Relaxed structures from a DFT study of an adlayer of atomic Br on Mo(111)

They can include metastable forms and reference structures, such as a clean host or a free molecule. Learned potentials proposed many of the starting structures, and made any amorphous part.

A slab (Br9Mo84), relaxed in rev-vdW-DF2 with the first 42 atoms held:
93
Lattice="11.7814 0 0 -5.8907 10.203 0 0 0 27.5" pbc="T T F"
Mo 9.257 0.486 6
Mo 1.683 1.943 6
Mo 5.891 3.401 6
Mo -1.683 4.859 6
Mo 2.525 6.316 6
Mo 6.732 7.774 6
Mo -0.841 9.231 6
Mo 6.732 0.972 6.909
Mo -0.841 2.429 6.909
Mo 3.366 3.887 6.909
Mo 7.574 5.344 6.909
Mo 0 6.802 6.909
Mo 4.208 8.26 6.909
Mo -3.366 9.717 6.909
Mo 0 0 7.818
Mo 4.208 1.458 7.818
Mo 8.415 2.915 7.818
Mo 0.842 4.373 7.818
Mo 5.049 5.83 7.818
Mo -2.525 7.288 7.818
Mo 1.683 8.745 7.818
Mo 9.257 0.486 8.727
Mo 1.683 1.943 8.727
Mo 5.891 3.401 8.727
Mo -1.683 4.859 8.727
Mo 2.525 6.316 8.727
Mo 6.732 7.774 8.727
Mo -0.841 9.231 8.727
Mo 6.732 0.972 9.636
Mo -0.841 2.429 9.636
Mo 3.366 3.887 9.636
Mo 7.574 5.344 9.636
Mo 0 6.802 9.636
Mo 4.208 8.26 9.636
Mo -3.366 9.717 9.636
Mo 0 0 10.545
Mo 4.208 1.458 10.545
Mo 8.415 2.915 10.545
Mo 0.842 4.373 10.545
Mo 5.049 5.83 10.545
Mo -2.525 7.288 10.545
Mo 1.683 8.745 10.545
Mo 9.26 0.486 11.468
Mo 1.681 1.937 11.467
Mo 5.894 3.395 11.465
Mo -1.688 4.86 11.47
Mo 2.518 6.317 11.46
Mo 6.734 7.775 11.465
Mo -0.848 9.226 11.468
Mo 6.737 0.964 12.335
Mo -0.838 2.432 12.346
Mo 4.216 8.251 12.345
Mo 3.365 3.889 12.354
Mo 7.571 5.338 12.359
Mo 0.001 6.792 12.369
Mo -3.368 9.711 12.352
Mo 4.206 1.455 13.312
Mo 8.417 2.92 13.334
Mo 0.844 4.372 13.295
Mo 5.037 5.824 13.269
Mo -2.543 7.278 13.336
Mo 1.687 8.723 13.308
Mo 5.887 10.202 13.336
Mo 9.249 0.476 14.146
Mo 1.668 1.938 14.174
Mo 5.88 3.41 14.175
Mo -1.661 4.855 14.181
Mo 2.527 6.3 14.206
Mo 6.708 7.743 14.18
Mo -0.861 9.234 14.15
Mo 6.758 0.933 15.009
Mo -0.826 2.45 15.05
Mo -3.376 9.734 15.049
Mo 3.371 3.886 15.078
Mo 7.514 5.333 15.078
Mo -0.017 6.773 15.075
Mo 4.214 8.241 15.062
Mo 4.256 1.453 15.817
Mo 8.434 2.904 15.843
Mo -2.524 7.306 15.836
Mo 1.632 8.749 15.812
Mo 0.866 4.362 15.903
Mo 5.047 5.801 15.893
Mo 5.83 10.168 15.854
Br 6.533 1.595 17.522
Br 10.526 1.844 17.528
Br 2.94 2.889 17.521
Br 8.563 5.182 17.479
Br -0.396 8.064 17.465
Br 3.578 8.684 17.574
Br -3.961 9.246 17.553
Br 0.403 4.957 18.265
Br 5.161 5.574 18.302

A slab (Br11Mo84), relaxed in rev-vdW-DF2 with the first 42 atoms held:
95
Lattice="11.7814 0 0 -5.8907 10.203 0 0 0 27.5" pbc="T T F"
Mo 9.257 0.486 6
Mo 1.683 1.943 6
Mo 5.891 3.401 6
Mo -1.683 4.859 6
Mo 2.525 6.316 6
Mo 6.732 7.774 6
Mo -0.841 9.231 6
Mo 6.732 0.972 6.909
Mo -0.841 2.429 6.909
Mo 3.366 3.887 6.909
Mo 7.574 5.344 6.909
Mo 0 6.802 6.909
Mo 4.208 8.26 6.909
Mo -3.366 9.717 6.909
Mo 0 0 7.818
Mo 4.208 1.458 7.818
Mo 8.415 2.915 7.818
Mo 0.842 4.373 7.818
Mo 5.049 5.83 7.818
Mo -2.525 7.288 7.818
Mo 1.683 8.745 7.818
Mo 9.257 0.486 8.727
Mo 1.683 1.943 8.727
Mo 5.891 3.401 8.727
Mo -1.683 4.859 8.727
Mo 2.525 6.316 8.727
Mo 6.732 7.774 8.727
Mo -0.841 9.231 8.727
Mo 6.732 0.972 9.636
Mo -0.841 2.429 9.636
Mo 3.366 3.887 9.636
Mo 7.574 5.344 9.636
Mo 0 6.802 9.636
Mo 4.208 8.26 9.636
Mo -3.366 9.717 9.636
Mo 0 0 10.545
Mo 4.208 1.458 10.545
Mo 8.415 2.915 10.545
Mo 0.842 4.373 10.545
Mo 5.049 5.83 10.545
Mo -2.525 7.288 10.545
Mo 1.683 8.745 10.545
Mo 5.889 3.399 11.449
Mo 9.258 0.48 11.467
Mo 1.674 1.942 11.465
Mo -1.691 4.856 11.462
Mo 2.526 6.309 11.461
Mo 6.731 7.777 11.467
Mo -0.843 9.235 11.461
Mo -0.849 2.415 12.349
Mo -0.002 6.798 12.317
Mo 4.217 8.255 12.348
Mo 6.737 0.984 12.366
Mo 3.376 3.869 12.364
Mo 7.554 5.337 12.363
Mo -3.373 9.723 12.35
Mo 4.203 1.46 13.296
Mo 8.404 2.91 13.297
Mo 0.827 4.359 13.31
Mo 5.049 5.819 13.299
Mo -2.534 7.295 13.312
Mo 1.69 8.736 13.308
Mo 5.886 10.198 13.339
Mo -1.694 4.83 14.148
Mo -0.863 9.239 14.148
Mo 9.25 0.481 14.182
Mo 1.677 1.937 14.18
Mo 2.537 6.32 14.15
Mo 6.724 7.769 14.18
Mo 5.885 3.394 14.255
Mo -0.007 6.796 14.972
Mo 6.774 0.908 15.06
Mo -0.883 2.426 15.066
Mo 3.284 3.86 15.062
Mo 7.592 5.408 15.063
Mo 4.215 8.219 15.065
Mo -3.351 9.741 15.067
Mo 0.836 4.395 15.833
Mo -2.511 7.267 15.832
Mo 1.652 8.73 15.832
Mo 5.881 10.197 15.846
Mo 4.195 1.425 15.902
Mo 8.425 2.921 15.9
Mo 5.018 5.831 15.898
Br 5.885 3.396 16.959
Br 0.108 2.337 17.453
Br 2.85 4.925 17.461
Br 8.729 5.26 17.463
Br -0.001 6.79 17.521
Br -3.932 8.923 17.45
Br 3.797 9.127 17.451
Br 0.181 10.202 17.462
Br 3.284 1.646 18.278
Br 8.692 2.02 18.277
Br 5.667 6.517 18.277

A slab (Br11Mo84), relaxed in rev-vdW-DF2 with the first 42 atoms held:
95
Lattice="11.7814 0 0 -5.8907 10.203 0 0 0 27.5" pbc="T T F"
Mo 9.257 0.486 6
Mo 1.683 1.943 6
Mo 5.891 3.401 6
Mo -1.683 4.859 6
Mo 2.525 6.316 6
Mo 6.732 7.774 6
Mo -0.841 9.231 6
Mo 6.732 0.972 6.909
Mo -0.841 2.429 6.909
Mo 3.366 3.887 6.909
Mo 7.574 5.344 6.909
Mo 0 6.802 6.909
Mo 4.208 8.26 6.909
Mo -3.366 9.717 6.909
Mo 0 0 7.818
Mo 4.208 1.458 7.818
Mo 8.415 2.915 7.818
Mo 0.842 4.373 7.818
Mo 5.049 5.83 7.818
Mo -2.525 7.288 7.818
Mo 1.683 8.745 7.818
Mo 9.257 0.486 8.727
Mo 1.683 1.943 8.727
Mo 5.891 3.401 8.727
Mo -1.683 4.859 8.727
Mo 2.525 6.316 8.727
Mo 6.732 7.774 8.727
Mo -0.841 9.231 8.727
Mo 6.732 0.972 9.636
Mo -0.841 2.429 9.636
Mo 3.366 3.887 9.636
Mo 7.574 5.344 9.636
Mo 0 6.802 9.636
Mo 4.208 8.26 9.636
Mo -3.366 9.717 9.636
Mo 0 0 10.545
Mo 4.208 1.458 10.545
Mo 8.415 2.915 10.545
Mo 0.842 4.373 10.545
Mo 5.049 5.83 10.545
Mo -2.525 7.288 10.545
Mo 1.683 8.745 10.545
Mo 9.257 0.486 11.464
Mo 1.679 1.947 11.475
Mo 5.892 3.394 11.458
Mo -1.687 4.85 11.475
Mo 2.523 6.317 11.458
Mo 6.729 7.774 11.461
Mo -0.838 9.239 11.46
Mo 3.365 3.88 12.336
Mo 7.566 5.333 12.34
Mo -0.008 6.803 12.313
Mo -3.37 9.718 12.331
Mo 6.741 0.976 12.36
Mo -0.861 2.408 12.424
Mo 4.211 8.27 12.354
Mo 11.772 0.011 13.309
Mo 4.201 1.466 13.318
Mo 8.42 2.893 13.318
Mo 0.828 4.359 13.31
Mo 5.052 5.821 13.305
Mo -2.535 7.281 13.297
Mo 1.703 8.76 13.318
Mo 2.522 6.28 14.128
Mo -0.839 9.24 14.13
Mo 1.666 1.94 14.191
Mo 5.897 3.388 14.17
Mo -1.703 4.847 14.179
Mo 6.715 7.787 14.16
Mo 9.249 0.48 14.316
Mo 3.388 3.903 15.024
Mo 7.544 5.345 15.035
Mo -0.011 6.86 14.961
Mo 4.234 8.188 15.034
Mo -3.343 9.687 15.018
Mo 6.639 0.942 15.084
Mo -0.802 2.457 15.258
Mo 0.81 4.446 15.808
Mo 5.038 5.819 15.844
Mo -2.552 7.345 15.808
Mo 1.67 8.605 15.841
Mo 4.224 1.452 15.85
Mo 8.292 2.996 15.894
Mo -5.813 10.14 15.895
Br 9.644 0.922 16.986
Br 1.117 2.236 17.345
Br -1.505 4.209 17.315
Br 7.327 6.349 17.426
Br 4.095 3.8 17.517
Br 0.353 6.795 17.517
Br 3.617 7.495 17.484
Br -2.489 9.55 17.473
Br 6.579 0.095 17.567
Br 7.309 3.161 18.266
Br 6.163 9.35 18.34

A slab (Br11Mo84), relaxed in rev-vdW-DF2 with the first 42 atoms held:
95
Lattice="11.7814 0 0 -5.8907 10.203 0 0 0 27.5" pbc="T T F"
Mo 9.257 0.486 6
Mo 1.683 1.943 6
Mo 5.891 3.401 6
Mo -1.683 4.859 6
Mo 2.525 6.316 6
Mo 6.732 7.774 6
Mo -0.841 9.231 6
Mo 6.732 0.972 6.909
Mo -0.841 2.429 6.909
Mo 3.366 3.887 6.909
Mo 7.574 5.344 6.909
Mo 0 6.802 6.909
Mo 4.208 8.26 6.909
Mo -3.366 9.717 6.909
Mo 0 0 7.818
Mo 4.208 1.458 7.818
Mo 8.415 2.915 7.818
Mo 0.842 4.373 7.818
Mo 5.049 5.83 7.818
Mo -2.525 7.288 7.818
Mo 1.683 8.745 7.818
Mo 9.257 0.486 8.727
Mo 1.683 1.943 8.727
Mo 5.891 3.401 8.727
Mo -1.683 4.859 8.727
Mo 2.525 6.316 8.727
Mo 6.732 7.774 8.727
Mo -0.841 9.231 8.727
Mo 6.732 0.972 9.636
Mo -0.841 2.429 9.636
Mo 3.366 3.887 9.636
Mo 7.574 5.344 9.636
Mo 0 6.802 9.636
Mo 4.208 8.26 9.636
Mo -3.366 9.717 9.636
Mo 0 0 10.545
Mo 4.208 1.458 10.545
Mo 8.415 2.915 10.545
Mo 0.842 4.373 10.545
Mo 5.049 5.83 10.545
Mo -2.525 7.288 10.545
Mo 1.683 8.745 10.545
Mo 9.257 0.487 11.468
Mo 1.674 1.944 11.47
Mo 5.894 3.395 11.455
Mo -1.68 4.85 11.471
Mo 2.513 6.316 11.453
Mo 6.735 7.776 11.461
Mo -0.848 9.221 11.464
Mo 3.359 3.875 12.314
Mo 7.586 5.339 12.349
Mo -0.019 6.79 12.348
Mo 4.213 8.276 12.343
Mo -3.373 9.708 12.344
Mo 6.732 0.946 12.363
Mo -0.857 2.431 12.423
Mo -0.011 0.018 13.31
Mo 4.194 1.448 13.299
Mo 8.421 2.903 13.279
Mo 0.816 4.362 13.334
Mo 5.04 5.828 13.286
Mo -2.522 7.267 13.333
Mo 1.691 8.74 13.309
Mo 5.889 3.407 14.126
Mo 2.51 6.324 14.118
Mo 1.659 1.915 14.17
Mo 6.727 7.781 14.162
Mo -0.842 9.214 14.163
Mo 9.259 0.492 14.285
Mo -1.693 4.836 14.322
Mo 6.637 0.881 15.038
Mo 3.385 3.892 14.971
Mo 7.476 5.362 15.037
Mo 0.05 6.867 15.043
Mo 4.239 8.221 15.02
Mo -3.371 9.689 15.055
Mo -0.748 2.416 15.33
Mo 8.281 2.867 15.729
Mo 4.24 1.461 15.807
Mo 0.995 4.399 15.844
Mo 4.996 5.847 15.839
Mo -2.571 7.298 15.825
Mo 1.676 8.636 15.938
Mo -5.792 10.114 15.917
Br 9.586 0.99 17.089
Br -1.89 4.36 17.071
Br 6.326 2.285 17.389
Br -2.241 9.566 17.438
Br 0.843 2.372 17.535
Br 3.599 4.187 17.523
Br 7.152 6.148 17.512
Br 3.721 7.586 17.464
Br 0.506 6.377 17.557
Br 6.333 9.36 18.31
Br 1.126 9.474 18.341

A slab (Br11Mo84), relaxed in rev-vdW-DF2 with the first 42 atoms held:
95
Lattice="11.7814 0 0 -5.8907 10.203 0 0 0 27.5" pbc="T T F"
Mo 9.257 0.486 6
Mo 1.683 1.943 6
Mo 5.891 3.401 6
Mo -1.683 4.859 6
Mo 2.525 6.316 6
Mo 6.732 7.774 6
Mo -0.841 9.231 6
Mo 6.732 0.972 6.909
Mo -0.841 2.429 6.909
Mo 3.366 3.887 6.909
Mo 7.574 5.344 6.909
Mo 0 6.802 6.909
Mo 4.208 8.26 6.909
Mo -3.366 9.717 6.909
Mo 0 0 7.818
Mo 4.208 1.458 7.818
Mo 8.415 2.915 7.818
Mo 0.842 4.373 7.818
Mo 5.049 5.83 7.818
Mo -2.525 7.288 7.818
Mo 1.683 8.745 7.818
Mo 9.257 0.486 8.727
Mo 1.683 1.943 8.727
Mo 5.891 3.401 8.727
Mo -1.683 4.859 8.727
Mo 2.525 6.316 8.727
Mo 6.732 7.774 8.727
Mo -0.841 9.231 8.727
Mo 6.732 0.972 9.636
Mo -0.841 2.429 9.636
Mo 3.366 3.887 9.636
Mo 7.574 5.344 9.636
Mo 0 6.802 9.636
Mo 4.208 8.26 9.636
Mo -3.366 9.717 9.636
Mo 0 0 10.545
Mo 4.208 1.458 10.545
Mo 8.415 2.915 10.545
Mo 0.842 4.373 10.545
Mo 5.049 5.83 10.545
Mo -2.525 7.288 10.545
Mo 1.683 8.745 10.545
Mo 9.261 0.488 11.472
Mo 1.681 1.943 11.465
Mo 5.885 3.4 11.458
Mo -1.688 4.851 11.473
Mo 2.522 6.312 11.461
Mo 6.734 7.778 11.46
Mo -0.855 9.229 11.46
Mo 6.731 0.959 12.312
Mo 7.575 5.343 12.335
Mo -0.004 6.793 12.331
Mo 4.216 8.255 12.341
Mo -0.817 2.421 12.424
Mo 3.35 3.881 12.353
Mo -3.38 9.718 12.359
Mo 0.007 0.013 13.319
Mo 4.177 1.464 13.316
Mo 8.424 2.906 13.312
Mo 0.828 4.355 13.311
Mo 5.044 5.833 13.306
Mo -2.537 7.273 13.319
Mo 1.685 8.734 13.298
Mo 5.91 3.413 14.127
Mo -0.864 9.228 14.13
Mo 9.267 0.474 14.175
Mo -1.687 4.844 14.197
Mo 2.51 6.295 14.16
Mo 6.727 7.784 14.171
Mo 1.681 1.936 14.313
Mo 6.676 0.924 14.962
Mo 3.404 3.939 15.037
Mo 7.534 5.35 15.025
Mo 0.003 6.833 15.019
Mo 4.21 8.231 15.034
Mo -3.309 9.647 15.084
Mo -0.898 2.444 15.261
Mo 4.319 1.513 15.838
Mo 8.348 2.848 15.811
Mo 5.052 5.827 15.845
Mo 1.631 8.692 15.809
Mo 0.843 4.469 15.893
Mo -2.543 7.31 15.851
Mo 5.86 10.057 15.894
Br 1.101 2.055 16.988
Br 9.723 0.97 17.326
Br -1.663 4.22 17.336
Br 3.441 7.545 17.425
Br 6.556 1.284 17.516
Br 4.314 3.76 17.485
Br 7.275 6.011 17.517
Br -0.309 7.636 17.475
Br -2.542 10.019 17.566
Br 1.431 5.029 18.341
Br 6.219 9.113 18.262

A slab (Br12Mo84), relaxed in rev-vdW-DF2 with the first 42 atoms held:
96
Lattice="11.7814 0 0 -5.8907 10.203 0 0 0 27.5" pbc="T T F"
Mo 9.257 0.486 6
Mo 1.683 1.943 6
Mo 5.891 3.401 6
Mo -1.683 4.859 6
Mo 2.525 6.316 6
Mo 6.732 7.774 6
Mo -0.841 9.231 6
Mo 6.732 0.972 6.909
Mo -0.841 2.429 6.909
Mo 3.366 3.887 6.909
Mo 7.574 5.344 6.909
Mo 0 6.802 6.909
Mo 4.208 8.26 6.909
Mo -3.366 9.717 6.909
Mo 0 0 7.818
Mo 4.208 1.458 7.818
Mo 8.415 2.915 7.818
Mo 0.842 4.373 7.818
Mo 5.049 5.83 7.818
Mo -2.525 7.288 7.818
Mo 1.683 8.745 7.818
Mo 9.257 0.486 8.727
Mo 1.683 1.943 8.727
Mo 5.891 3.401 8.727
Mo -1.683 4.859 8.727
Mo 2.525 6.316 8.727
Mo 6.732 7.774 8.727
Mo -0.841 9.231 8.727
Mo 6.732 0.972 9.636
Mo -0.841 2.429 9.636
Mo 3.366 3.887 9.636
Mo 7.574 5.344 9.636
Mo 0 6.802 9.636
Mo 4.208 8.26 9.636
Mo -3.366 9.717 9.636
Mo 0 0 10.545
Mo 4.208 1.458 10.545
Mo 8.415 2.915 10.545
Mo 0.842 4.373 10.545
Mo 5.049 5.83 10.545
Mo -2.525 7.288 10.545
Mo 1.683 8.745 10.545
Mo 9.258 0.487 11.465
Mo 1.676 1.942 11.471
Mo 5.894 3.402 11.454
Mo -1.684 4.853 11.467
Mo 2.52 6.317 11.459
Mo 6.728 7.772 11.459
Mo -0.841 9.226 11.454
Mo 6.736 0.973 12.334
Mo 3.362 3.888 12.335
Mo 7.58 5.338 12.347
Mo -0.001 6.786 12.341
Mo -3.372 9.709 12.319
Mo -0.864 2.43 12.437
Mo 4.206 8.266 12.354
Mo 11.763 0.005 13.305
Mo 4.198 1.461 13.292
Mo 8.424 2.912 13.304
Mo 0.828 4.357 13.308
Mo 5.041 5.822 13.301
Mo -2.526 7.269 13.308
Mo 1.693 8.746 13.31
Mo 5.904 3.407 14.147
Mo -0.848 9.229 14.108
Mo 1.66 1.935 14.171
Mo 2.513 6.287 14.15
Mo 6.699 7.787 14.151
Mo 9.247 0.478 14.292
Mo -1.689 4.859 14.292
Mo 6.648 0.962 15.022
Mo 3.388 3.879 15.03
Mo 7.506 5.381 15.039
Mo 0.032 6.85 15.028
Mo 4.209 8.184 15.042
Mo -3.349 9.692 15.004
Mo -0.795 2.408 15.275
Mo 4.287 1.441 15.828
Mo 5.034 5.821 15.847
Mo -2.575 7.399 15.828
Mo 1.607 8.654 15.836
Mo 8.251 2.963 15.876
Mo 0.986 4.383 15.904
Mo -5.821 10.094 15.902
Br 9.604 0.908 16.986
Br -1.532 4.31 16.982
Br 0.914 2.079 17.337
Br 4.328 3.598 17.439
Br 7.312 6.354 17.441
Br 3.437 7.537 17.441
Br 6.503 0.246 17.509
Br -0.547 7.323 17.511
Br -2.698 9.908 17.491
Br 7.48 3.205 18.338
Br 1.527 5.043 18.355
Br 6.042 9.239 18.364

A slab (Br12Mo84), relaxed in rev-vdW-DF2 with the first 42 atoms held:
96
Lattice="11.7814 0 0 -5.8907 10.203 0 0 0 27.5" pbc="T T F"
Mo 9.257 0.486 6
Mo 1.683 1.943 6
Mo 5.891 3.401 6
Mo -1.683 4.859 6
Mo 2.525 6.316 6
Mo 6.732 7.774 6
Mo -0.841 9.231 6
Mo 6.732 0.972 6.909
Mo -0.841 2.429 6.909
Mo 3.366 3.887 6.909
Mo 7.574 5.344 6.909
Mo 0 6.802 6.909
Mo 4.208 8.26 6.909
Mo -3.366 9.717 6.909
Mo 0 0 7.818
Mo 4.208 1.458 7.818
Mo 8.415 2.915 7.818
Mo 0.842 4.373 7.818
Mo 5.049 5.83 7.818
Mo -2.525 7.288 7.818
Mo 1.683 8.745 7.818
Mo 9.257 0.486 8.727
Mo 1.683 1.943 8.727
Mo 5.891 3.401 8.727
Mo -1.683 4.859 8.727
Mo 2.525 6.316 8.727
Mo 6.732 7.774 8.727
Mo -0.841 9.231 8.727
Mo 6.732 0.972 9.636
Mo -0.841 2.429 9.636
Mo 3.366 3.887 9.636
Mo 7.574 5.344 9.636
Mo 0 6.802 9.636
Mo 4.208 8.26 9.636
Mo -3.366 9.717 9.636
Mo 0 0 10.545
Mo 4.208 1.458 10.545
Mo 8.415 2.915 10.545
Mo 0.842 4.373 10.545
Mo 5.049 5.83 10.545
Mo -2.525 7.288 10.545
Mo 1.683 8.745 10.545
Mo 2.528 6.322 11.45
Mo 9.251 0.485 11.461
Mo 1.674 1.936 11.465
Mo 5.888 3.393 11.462
Mo -1.689 4.838 11.46
Mo 6.728 7.781 11.46
Mo -0.843 9.242 11.456
Mo 3.377 3.86 12.343
Mo -0.005 6.798 12.286
Mo 6.726 0.983 12.4
Mo -0.845 2.382 12.389
Mo 7.555 5.347 12.354
Mo 4.224 8.287 12.357
Mo -3.385 9.728 12.362
Mo 11.773 0.003 13.328
Mo 4.191 1.445 13.306
Mo 8.409 2.889 13.26
Mo 0.839 4.332 13.293
Mo 5.045 5.83 13.29
Mo -2.534 7.292 13.268
Mo 1.69 8.784 13.31
Mo -1.673 4.771 14.123
Mo 2.551 6.329 14.085
Mo -0.877 9.264 14.146
Mo 1.662 1.905 14.226
Mo 6.741 7.795 14.202
Mo 9.237 0.494 14.336
Mo 5.87 3.4 14.264
Mo 0.013 6.79 14.879
Mo 3.308 3.876 15.017
Mo 7.551 5.448 15.013
Mo 4.222 8.183 15.082
Mo 6.592 0.876 15.219
Mo -3.376 9.655 15.165
Mo -0.722 2.464 15.277
Mo 8.389 3.019 15.698
Mo 0.935 4.525 15.833
Mo -2.41 7.105 15.763
Mo 1.585 8.615 15.825
Mo 4.049 1.446 15.941
Mo 5.004 5.889 15.899
Mo -5.824 10.109 15.944
Br 9.456 1.086 16.951
Br 6.13 2.992 16.984
Br 3.101 4.767 17.441
Br -2.863 4.994 17.373
Br 0.165 6.652 17.451
Br 3.399 8.095 17.554
Br -2.809 8.733 17.579
Br 0.063 3.093 17.745
Br 0.491 10.059 17.69
Br 6.048 6.242 18.204
Br 3.314 1.662 18.333
Br -5.628 9.896 18.406

A slab (Br12Mo84), relaxed in rev-vdW-DF2 with the first 42 atoms held:
96
Lattice="11.7814 0 0 -5.8907 10.203 0 0 0 27.5" pbc="T T F"
Mo 9.257 0.486 6
Mo 1.683 1.943 6
Mo 5.891 3.401 6
Mo -1.683 4.859 6
Mo 2.525 6.316 6
Mo 6.732 7.774 6
Mo -0.841 9.231 6
Mo 6.732 0.972 6.909
Mo -0.841 2.429 6.909
Mo 3.366 3.887 6.909
Mo 7.574 5.344 6.909
Mo 0 6.802 6.909
Mo 4.208 8.26 6.909
Mo -3.366 9.717 6.909
Mo 0 0 7.818
Mo 4.208 1.458 7.818
Mo 8.415 2.915 7.818
Mo 0.842 4.373 7.818
Mo 5.049 5.83 7.818
Mo -2.525 7.288 7.818
Mo 1.683 8.745 7.818
Mo 9.257 0.486 8.727
Mo 1.683 1.943 8.727
Mo 5.891 3.401 8.727
Mo -1.683 4.859 8.727
Mo 2.525 6.316 8.727
Mo 6.732 7.774 8.727
Mo -0.841 9.231 8.727
Mo 6.732 0.972 9.636
Mo -0.841 2.429 9.636
Mo 3.366 3.887 9.636
Mo 7.574 5.344 9.636
Mo 0 6.802 9.636
Mo 4.208 8.26 9.636
Mo -3.366 9.717 9.636
Mo 0 0 10.545
Mo 4.208 1.458 10.545
Mo 8.415 2.915 10.545
Mo 0.842 4.373 10.545
Mo 5.049 5.83 10.545
Mo -2.525 7.288 10.545
Mo 1.683 8.745 10.545
Mo 9.263 0.479 11.463
Mo 1.674 1.933 11.455
Mo 5.888 3.411 11.454
Mo -1.69 4.863 11.459
Mo 2.524 6.323 11.465
Mo 6.726 7.765 11.465
Mo -0.84 9.222 11.457
Mo 6.739 0.968 12.321
Mo 3.355 3.882 12.322
Mo -3.372 9.694 12.345
Mo -0.858 2.45 12.357
Mo 7.591 5.354 12.369
Mo -0.011 6.775 12.357
Mo 4.223 8.25 12.402
Mo 4.199 1.452 13.282
Mo 8.417 2.915 13.29
Mo 0.828 4.37 13.292
Mo 5.041 5.842 13.308
Mo -2.533 7.276 13.316
Mo 1.698 8.734 13.296
Mo 5.883 10.181 13.281
Mo 1.661 1.93 14.145
Mo 5.898 3.403 14.136
Mo -0.838 9.21 14.141
Mo 9.261 0.493 14.19
Mo -1.691 4.855 14.229
Mo 2.497 6.304 14.173
Mo 6.75 7.755 14.304
Mo 6.694 0.998 14.985
Mo 3.328 3.824 14.997
Mo -3.285 9.745 15.035
Mo -0.868 2.497 15.061
Mo 7.626 5.272 15.079
Mo -0.041 6.76 15.071
Mo 4.155 8.221 15.277
Mo 11.745 0.037 15.734
Mo 4.225 1.458 15.845
Mo 4.997 5.724 15.777
Mo 1.649 8.77 15.776
Mo 8.343 2.935 15.93
Mo 0.823 4.301 15.919
Mo -2.442 7.31 15.927
Br 6.215 7.973 17.022
Br 3.113 6.776 17.34
Br 3.544 10 17.276
Br 0.363 1.928 17.386
Br 6.593 4.612 17.437
Br -0.13 8.004 17.422
Br 6.313 1.214 17.526
Br 3.445 3.353 17.535
Br -2.853 10.016 17.573
Br 9.24 3.006 18.29
Br 0.399 4.975 18.312
Br -2.814 6.564 18.323

A slab (Br12Mo84), relaxed in rev-vdW-DF2 with the first 42 atoms held:
96
Lattice="11.7814 0 0 -5.8907 10.203 0 0 0 27.5" pbc="T T F"
Mo 9.257 0.486 6
Mo 1.683 1.943 6
Mo 5.891 3.401 6
Mo -1.683 4.859 6
Mo 2.525 6.316 6
Mo 6.732 7.774 6
Mo -0.841 9.231 6
Mo 6.732 0.972 6.909
Mo -0.841 2.429 6.909
Mo 3.366 3.887 6.909
Mo 7.574 5.344 6.909
Mo 0 6.802 6.909
Mo 4.208 8.26 6.909
Mo -3.366 9.717 6.909
Mo 0 0 7.818
Mo 4.208 1.458 7.818
Mo 8.415 2.915 7.818
Mo 0.842 4.373 7.818
Mo 5.049 5.83 7.818
Mo -2.525 7.288 7.818
Mo 1.683 8.745 7.818
Mo 9.257 0.486 8.727
Mo 1.683 1.943 8.727
Mo 5.891 3.401 8.727
Mo -1.683 4.859 8.727
Mo 2.525 6.316 8.727
Mo 6.732 7.774 8.727
Mo -0.841 9.231 8.727
Mo 6.732 0.972 9.636
Mo -0.841 2.429 9.636
Mo 3.366 3.887 9.636
Mo 7.574 5.344 9.636
Mo 0 6.802 9.636
Mo 4.208 8.26 9.636
Mo -3.366 9.717 9.636
Mo 0 0 10.545
Mo 4.208 1.458 10.545
Mo 8.415 2.915 10.545
Mo 0.842 4.373 10.545
Mo 5.049 5.83 10.545
Mo -2.525 7.288 10.545
Mo 1.683 8.745 10.545
Mo 9.262 0.481 11.467
Mo 1.668 1.94 11.453
Mo 5.89 3.407 11.458
Mo -1.681 4.849 11.46
Mo 2.52 6.324 11.465
Mo 6.721 7.77 11.461
Mo -0.834 9.227 11.453
Mo 6.746 0.976 12.342
Mo 3.357 3.897 12.332
Mo -3.365 9.705 12.313
Mo -0.865 2.433 12.365
Mo 7.6 5.337 12.353
Mo -0.005 6.771 12.367
Mo 4.191 8.264 12.41
Mo 4.205 1.449 13.279
Mo 8.421 2.91 13.311
Mo 0.834 4.374 13.31
Mo 5.037 5.845 13.288
Mo -2.526 7.271 13.281
Mo 1.688 8.746 13.28
Mo 5.868 10.188 13.314
Mo 1.664 1.946 14.127
Mo 5.889 3.413 14.146
Mo -0.84 9.214 14.14
Mo -1.695 4.847 14.229
Mo 6.734 7.747 14.151
Mo 9.242 0.51 14.295
Mo 2.499 6.317 14.281
Mo 6.649 1.034 15.04
Mo 3.358 3.807 14.996
Mo -3.321 9.701 14.977
Mo -0.818 2.486 15.076
Mo 7.622 5.332 15.066
Mo -0.1 6.745 15.071
Mo 4.259 8.282 15.277
Mo 1.609 8.735 15.726
Mo 4.159 1.455 15.846
Mo 5.073 5.822 15.756
Mo -5.752 10.197 15.797
Mo 8.342 2.977 15.927
Mo 0.842 4.271 15.93
Mo -2.491 7.308 15.921
Br 2.921 6.73 17.071
Br 3.385 10.116 17.058
Br 6.541 4.584 17.405
Br 5.922 8.017 17.409
Br -0.216 8.096 17.394
Br 0.195 1.944 17.453
Br 3.292 3.368 17.539
Br -3.047 10.027 17.518
Br 6.142 1.237 17.581
Br 9.116 3.013 18.343
Br 0.307 5.039 18.291
Br -2.885 6.583 18.298
